Relaxed structures from a DFT study of Al(OMe)3 adsorbed on α-cristobalite SiO2(101) with 4.9 single silanols per nm²

They can include metastable forms and reference structures, such as a clean host or a free molecule. Learned potentials proposed many of the starting structures, and made any amorphous part.

A slab (AlC3H25O67Si32), relaxed in r2SCAN+rVV10 with the first 40 atoms held:
128
Lattice="12.8567 0 0 -2.0524 12.6918 0 0 0 29" pbc="T T F"
H 7.08 2.814 5
H 3.353 5.987 5
H -0.375 9.16 5
H 8.755 12.333 5
H 1.73 0.184 5.474
H 10.859 3.357 5.474
H 7.132 6.53 5.474
H 3.405 9.703 5.474
O 5.86 1.102 6.332
O 2.133 4.275 6.332
O 11.262 7.448 6.332
O 7.535 10.621 6.332
Si 6.589 2.542 6.355
Si 2.862 5.715 6.355
Si -0.866 8.888 6.355
Si 8.264 12.061 6.355
Si 2.254 0.294 6.843
O 9.267 0.518 6.773
Si 11.383 3.467 6.843
O 5.539 3.691 6.773
Si 7.656 6.64 6.843
O 1.812 6.864 6.773
Si 3.929 9.813 6.843
O 10.941 10.037 6.773
O 0 2.816 6.898
O 9.129 5.989 6.898
O 5.402 9.162 6.898
O 1.675 12.335 6.898
Si 5.232 0.017 7.345
O 2.383 1.84 7.29
Si 1.505 3.19 7.345
O 11.512 5.013 7.29
Si 10.634 6.363 7.345
O 7.785 8.186 7.29
Si 6.907 9.536 7.345
O 4.058 11.358 7.29
O 7.806 2.577 7.414
O 4.078 5.75 7.414
O 0.351 8.923 7.414
O 9.48 12.096 7.414
Si 10.772 11.235 7.848
Si 9.108 1.719 7.851
O 10.408 2.676 7.865
Si 5.379 4.895 7.854
O 6.682 5.849 7.862
Si 1.65 8.067 7.857
O 2.956 9.018 7.863
O -0.776 12.185 7.866
O 5.236 0.638 8.834
O 1.539 3.804 8.838
O 10.664 7.003 8.823
O 6.951 10.189 8.818
O 10.493 10.642 9.321
O 8.931 1.144 9.356
O 5.205 4.352 9.365
O 1.465 7.513 9.364
O 9.249 5.298 10.228
O 5.516 8.477 10.192
Si 4.571 0.388 10.285
O 0.113 2.12 10.262
Si 0.896 3.539 10.294
Si 10.013 6.727 10.266
Si 6.3 9.891 10.251
O 1.744 11.666 10.276
O 3.604 1.619 10.649
O -0.127 4.747 10.629
O 8.969 7.907 10.62
O 5.256 11.074 10.615
Si 11.058 10.798 10.829
Si 9.438 1.341 10.883
Si 5.681 4.547 10.902
Si 1.936 7.715 10.903
O -0.336 10.139 10.896
O 10.899 0.723 11.13
O 7.158 3.937 11.136
O 3.422 7.116 11.123
O -1.649 12.355 11.226
O 9.521 2.896 11.293
O 5.793 6.108 11.322
O 2.04 9.266 11.336
O 5.787 0.394 11.368
Si 12.462 1.054 11.381
O 2.039 3.551 11.437
Si 8.709 4.288 11.38
O 11.176 6.746 11.388
Si 4.964 7.49 11.361
O 7.448 9.919 11.385
Si 1.138 10.618 11.376
Si 5.06 12.258 11.681
O 8.382 0.535 11.827
Si 3.386 2.729 11.82
O 4.641 3.759 11.841
Si -0.359 5.887 11.756
O 0.911 6.883 11.841
Si 8.76 9.043 11.756
O 10.042 10.021 11.827
O 8.937 4.983 12.837
O 5.178 8.279 12.786
O 1.087 11.323 12.801
O -0.162 1.686 12.861
H 4.938 10.506 13.11
H 0.72 1.568 13.239
H 9.842 4.941 13.177
O -0.725 5.196 13.185
H 6.062 8.192 13.171
O 8.387 8.343 13.179
O 4.825 11.475 13.154
O 3.138 2.062 13.261
H -0.267 4.382 13.418
H 8.75 7.468 13.351
H 6.654 2.355 13.477
H 1.637 11.082 13.607
H 3.871 1.53 13.661
O 5.389 0.924 14.301
C 6.183 2.097 14.432
H 5.549 2.935 14.732
Al 3.902 12.045 14.747
O 2.608 10.91 14.804
H 2.56 8.843 14.869
H 6.911 12.268 15.095
H 6.967 1.972 15.187
C 2.51 9.704 15.543
O 5.061 11.845 15.963
H 1.555 9.676 16.074
C 6.424 12.152 16.074
H 3.319 9.625 16.274
H 8.625 0.391 16.633
H 6.944 11.354 16.611

A slab (AlC3H25O67Si32), relaxed in r2SCAN+rVV10 with the first 40 atoms held:
128
Lattice="12.8567 0 0 -2.0524 12.6918 0 0 0 29" pbc="T T F"
H 7.08 2.814 5
H 3.353 5.987 5
H -0.375 9.16 5
H 8.755 12.333 5
H 1.73 0.184 5.474
H 10.859 3.357 5.474
H 7.132 6.53 5.474
H 3.405 9.703 5.474
O 5.86 1.102 6.332
O 2.133 4.275 6.332
O 11.262 7.448 6.332
O 7.535 10.621 6.332
Si 6.589 2.542 6.355
Si 2.862 5.715 6.355
Si -0.866 8.888 6.355
Si 8.264 12.061 6.355
Si 2.254 0.294 6.843
O 9.267 0.518 6.773
Si 11.383 3.467 6.843
O 5.539 3.691 6.773
Si 7.656 6.64 6.843
O 1.812 6.864 6.773
Si 3.929 9.813 6.843
O 10.941 10.037 6.773
O 0 2.816 6.898
O 9.129 5.989 6.898
O 5.402 9.162 6.898
O 1.675 12.335 6.898
Si 5.232 0.017 7.345
O 2.383 1.84 7.29
Si 1.505 3.19 7.345
O 11.512 5.013 7.29
Si 10.634 6.363 7.345
O 7.785 8.186 7.29
Si 6.907 9.536 7.345
O 4.058 11.358 7.29
O 7.806 2.577 7.414
O 4.078 5.75 7.414
O 0.351 8.923 7.414
O 9.48 12.096 7.414
Si 1.644 8.062 7.848
Si 9.107 1.722 7.853
O 10.41 2.676 7.862
Si 5.377 4.893 7.856
O 6.682 5.846 7.863
O 2.952 9.013 7.866
Si 10.782 11.238 7.852
O -0.774 12.194 7.865
O 5.267 0.632 8.838
O 1.537 3.83 8.823
O 10.671 7.018 8.818
O 6.909 10.158 8.833
O 1.373 7.471 9.324
O 8.932 1.177 9.363
O 5.19 4.329 9.358
O 10.605 10.665 9.357
O 0.121 2.125 10.226
O 9.242 5.304 10.189
Si 4.623 0.367 10.292
Si 0.885 3.554 10.266
Si 10.025 6.717 10.253
O 5.47 8.499 10.283
Si 6.246 9.913 10.285
O 1.79 11.638 10.26
O 3.598 1.573 10.627
O -0.158 4.733 10.62
O 8.979 7.897 10.628
O 5.279 11.144 10.648
Si 1.932 7.628 10.834
Si 9.411 1.375 10.899
Si 5.668 4.533 10.895
O 3.395 6.971 10.915
Si -1.743 10.862 10.884
O 10.886 0.762 11.132
O 7.151 3.93 11.112
O -0.282 10.243 11.129
O 2.079 9.184 11.234
O 9.528 2.936 11.317
O 5.779 6.087 11.311
O -1.659 12.416 11.296
O 5.765 0.381 11.436
Si 12.436 1.116 11.378
O 2.048 3.574 11.388
Si 8.69 4.313 11.357
O 11.176 6.745 11.383
Si 4.878 7.438 11.377
O 7.463 9.92 11.365
Si 1.28 10.576 11.381
Si 8.787 9.09 11.683
O 8.368 0.592 11.84
Si 3.369 2.714 11.755
O 4.64 3.71 11.837
Si -0.368 5.869 11.756
O 0.912 6.849 11.828
O 10.058 10.055 11.829
Si 5.061 12.254 11.82
O -0.197 1.816 12.835
O 8.893 5.102 12.782
O 4.855 8.116 12.819
O 1.511 11.215 12.859
H 8.552 7.344 13.113
H 0.706 1.767 13.181
O 3.006 2.022 13.185
H 9.781 5.033 13.163
O -0.739 5.168 13.178
O 8.537 8.319 13.164
H 2.395 11.103 13.235
H -0.392 4.284 13.338
O 4.816 11.587 13.261
H 3.458 1.204 13.412
H 8.334 11.968 13.508
H 5.459 7.874 13.58
H 5.567 11.085 13.671
O 7.078 10.521 14.316
C 7.852 11.71 14.457
Al 7.665 8.958 14.747
H 7.195 12.537 14.737
O 6.461 7.713 14.78
H 8.62 11.595 15.226
H 10.535 7.834 15.68
H 5.824 6.042 15.801
C 5.867 7.126 15.927
O 8.823 8.968 15.984
H 4.849 7.503 16.062
C 9.714 7.965 16.397
H 9.218 6.993 16.523
H 6.443 7.35 16.83
H 10.155 8.238 17.359

A slab (AlC3H25O67Si32), relaxed in r2SCAN+rVV10 with the first 40 atoms held:
128
Lattice="12.8567 0 0 -2.0524 12.6918 0 0 0 29" pbc="T T F"
H 7.08 2.814 5
H 3.353 5.987 5
H -0.375 9.16 5
H 8.755 12.333 5
H 1.73 0.184 5.474
H 10.859 3.357 5.474
H 7.132 6.53 5.474
H 3.405 9.703 5.474
O 5.86 1.102 6.332
O 2.133 4.275 6.332
O 11.262 7.448 6.332
O 7.535 10.621 6.332
Si 6.589 2.542 6.355
Si 2.862 5.715 6.355
Si -0.866 8.888 6.355
Si 8.264 12.061 6.355
Si 2.254 0.294 6.843
O 9.267 0.518 6.773
Si 11.383 3.467 6.843
O 5.539 3.691 6.773
Si 7.656 6.64 6.843
O 1.812 6.864 6.773
Si 3.929 9.813 6.843
O 10.941 10.037 6.773
O 0 2.816 6.898
O 9.129 5.989 6.898
O 5.402 9.162 6.898
O 1.675 12.335 6.898
Si 5.232 0.017 7.345
O 2.383 1.84 7.29
Si 1.505 3.19 7.345
O 11.512 5.013 7.29
Si 10.634 6.363 7.345
O 7.785 8.186 7.29
Si 6.907 9.536 7.345
O 4.058 11.358 7.29
O 7.806 2.577 7.414
O 4.078 5.75 7.414
O 0.351 8.923 7.414
O 9.48 12.096 7.414
Si 10.773 11.235 7.848
Si 9.107 1.719 7.852
O 10.407 2.675 7.866
Si 5.38 4.895 7.853
O 6.682 5.849 7.862
Si 1.65 8.066 7.855
O 2.955 9.019 7.863
O -0.776 12.186 7.866
O 5.235 0.639 8.833
O 1.539 3.806 8.838
O 10.665 7.003 8.823
O 6.945 10.192 8.817
O 10.503 10.643 9.323
O 8.93 1.143 9.357
O 5.205 4.35 9.363
O 1.463 7.503 9.358
O 9.248 5.3 10.229
O 5.514 8.478 10.188
Si 4.571 0.396 10.285
O 0.113 2.124 10.261
Si 0.895 3.543 10.292
Si 10.013 6.728 10.267
Si 6.296 9.892 10.252
O 1.741 11.675 10.284
O 3.606 1.63 10.646
O -0.129 4.751 10.626
O 8.971 7.909 10.62
O 5.251 11.072 10.626
Si 11.062 10.802 10.833
Si 9.439 1.341 10.883
Si 5.683 4.549 10.899
Si 1.941 7.709 10.894
O -0.331 10.145 10.915
O 10.901 0.722 11.128
O 7.158 3.935 11.133
O 3.424 7.104 11.111
O -1.646 12.36 11.229
O 9.523 2.896 11.291
O 5.802 6.111 11.314
O 2.054 9.263 11.309
O 5.789 0.405 11.364
Si 12.462 1.058 11.38
O 2.037 3.557 11.436
Si 8.709 4.288 11.379
O 11.176 6.749 11.388
Si 4.964 7.487 11.356
O 7.447 9.92 11.383
Si 1.151 10.613 11.377
Si 5.059 12.264 11.682
O 8.384 0.535 11.829
Si 3.386 2.738 11.82
O 4.64 3.768 11.841
Si -0.357 5.891 11.754
O 0.912 6.887 11.837
Si 8.761 9.046 11.755
O 10.042 10.026 11.827
O 8.934 4.982 12.837
O 5.167 8.276 12.78
O 1.128 11.29 12.819
O -0.164 1.692 12.859
H 4.818 10.516 13.108
H 0.72 1.584 13.234
H 9.838 4.934 13.181
O -0.719 5.2 13.185
H 6.051 8.2 13.166
O 8.391 8.348 13.179
O 4.807 11.491 13.162
O 3.139 2.068 13.259
H 8.752 7.471 13.348
H -0.259 4.388 13.418
H 6.648 2.462 13.5
H 1.73 11.054 13.583
H 3.89 1.566 13.669
O 5.403 1.008 14.313
C 6.169 2.202 14.45
H 5.506 3.025 14.73
Al 3.945 12.139 14.745
O 2.732 10.903 14.788
H 6.94 2.094 15.218
H 6.633 10.815 15.506
H 1.977 9.265 15.779
C 2.134 10.334 15.941
O 5.116 12.166 15.967
H 1.167 10.802 16.144
C 6.096 11.245 16.363
H 2.773 10.461 16.821
H 5.664 10.417 16.939
H 6.836 11.741 16.997

A slab (AlC3H25O67Si32), relaxed in r2SCAN+rVV10 with the first 40 atoms held:
128
Lattice="12.8567 0 0 -2.0524 12.6918 0 0 0 29" pbc="T T F"
H 7.08 2.814 5
H 3.353 5.987 5
H -0.375 9.16 5
H 8.755 12.333 5
H 1.73 0.184 5.474
H 10.859 3.357 5.474
H 7.132 6.53 5.474
H 3.405 9.703 5.474
O 5.86 1.102 6.332
O 2.133 4.275 6.332
O 11.262 7.448 6.332
O 7.535 10.621 6.332
Si 6.589 2.542 6.355
Si 2.862 5.715 6.355
Si -0.866 8.888 6.355
Si 8.264 12.061 6.355
Si 2.254 0.294 6.843
O 9.267 0.518 6.773
Si 11.383 3.467 6.843
O 5.539 3.691 6.773
Si 7.656 6.64 6.843
O 1.812 6.864 6.773
Si 3.929 9.813 6.843
O 10.941 10.037 6.773
O 0 2.816 6.898
O 9.129 5.989 6.898
O 5.402 9.162 6.898
O 1.675 12.335 6.898
Si 5.232 0.017 7.345
O 2.383 1.84 7.29
Si 1.505 3.19 7.345
O 11.512 5.013 7.29
Si 10.634 6.363 7.345
O 7.785 8.186 7.29
Si 6.907 9.536 7.345
O 4.058 11.358 7.29
O 7.806 2.577 7.414
O 4.078 5.75 7.414
O 0.351 8.923 7.414
O 9.48 12.096 7.414
Si 5.363 4.882 7.844
Si 10.784 11.242 7.849
Si 9.104 1.722 7.859
O 10.407 2.677 7.862
O 6.676 5.835 7.872
Si 1.658 8.064 7.859
O 2.952 9.028 7.859
O -0.773 12.196 7.864
O 5.282 0.71 8.793
O 1.548 3.841 8.816
O 10.642 6.994 8.842
O 6.891 10.132 8.841
O 5.058 4.222 9.284
O 8.927 1.195 9.381
O 1.531 7.497 9.365
O 10.62 10.687 9.361
O 1.868 11.637 10.144
Si 4.601 0.411 10.212
O 0.009 2.248 10.216
Si 0.874 3.617 10.255
O 9.154 5.448 10.322
Si 10.056 6.801 10.333
Si 6.277 9.993 10.325
O 3.462 1.509 10.531
O 5.445 8.624 10.508
O -0.09 4.856 10.596
O 5.315 11.256 10.616
O 9.132 8.066 10.744
Si 5.566 4.357 10.805
Si 9.376 1.424 10.923
O 7.085 3.79 10.861
Si 2.057 7.714 10.892
Si -1.707 10.98 10.865
O -0.243 10.372 11.123
O 10.848 0.814 11.185
O 3.513 7.131 11.187
O -1.632 12.553 11.198
O 5.74 0.516 11.348
O 9.481 3 11.317
Si 8.544 4.315 11.3
O 5.602 5.881 11.255
O 2.115 9.288 11.264
Si 1.324 10.678 11.334
Si 12.399 1.205 11.366
O 2.032 3.555 11.384
O 11.233 6.754 11.432
O 7.535 10.098 11.353
Si 5.115 7.409 11.572
Si 3.29 2.599 11.717
O 4.632 3.495 11.808
Si -0.265 5.943 11.787
O 0.971 6.978 11.846
Si 8.845 9.268 11.775
Si 4.999 12.352 11.771
O 8.32 0.671 11.889
O 10.123 10.246 11.879
H 7.372 6.749 12.274
O 6.876 7.582 12.259
O 8.47 5.102 12.735
O -0.219 1.872 12.834
O 1.577 11.427 12.767
O 2.912 1.843 13.109
H 0.7 1.878 13.144
H 2.508 11.461 13.053
H 3.194 0.921 13.188
H -0.565 4.276 13.245
O -0.38 5.221 13.23
O 4.871 7.95 13.202
O 4.573 11.65 13.159
O 8.63 8.806 13.376
H 8.149 4.648 13.518
H 3.176 9.089 13.6
H 5.189 10.966 13.57
H 2.959 7.322 13.716
C 3.635 8.153 13.911
Al 6.649 8.365 13.877
H 9.308 9.109 13.988
H 7.851 11.376 14.148
O 6.263 10.031 14.22
H 6.168 5.542 14.65
C 7.144 10.937 14.863
H 3.88 8.194 14.971
O 6.905 7.4 15.255
H 6.563 11.75 15.304
C 6.729 6.03 15.464
H 7.699 5.523 15.567
H 7.704 10.448 15.667
H 6.173 5.851 16.39

The free adsorbate (AlC3H9O3), relaxed in r2SCAN+rVV10:
16
AlC3H9O3
Al -0.536 -0.119 -0.183
C -0.083 2.576 -1.011
O -0.786 1.364 -0.923
H 0.688 2.673 -0.238
H 0.401 2.667 -1.988
H -0.78 3.411 -0.899
C 2.137 0.02 0.844
O 0.873 -0.552 0.627
H 2.172 0.52 1.818
H 2.403 0.753 0.075
H 2.898 -0.764 0.84
C -1.874 -2.557 0.228
O -1.782 -1.239 -0.26
H -2.056 -3.246 -0.601
H -2.713 -2.635 0.925
H -0.963 -2.874 0.747
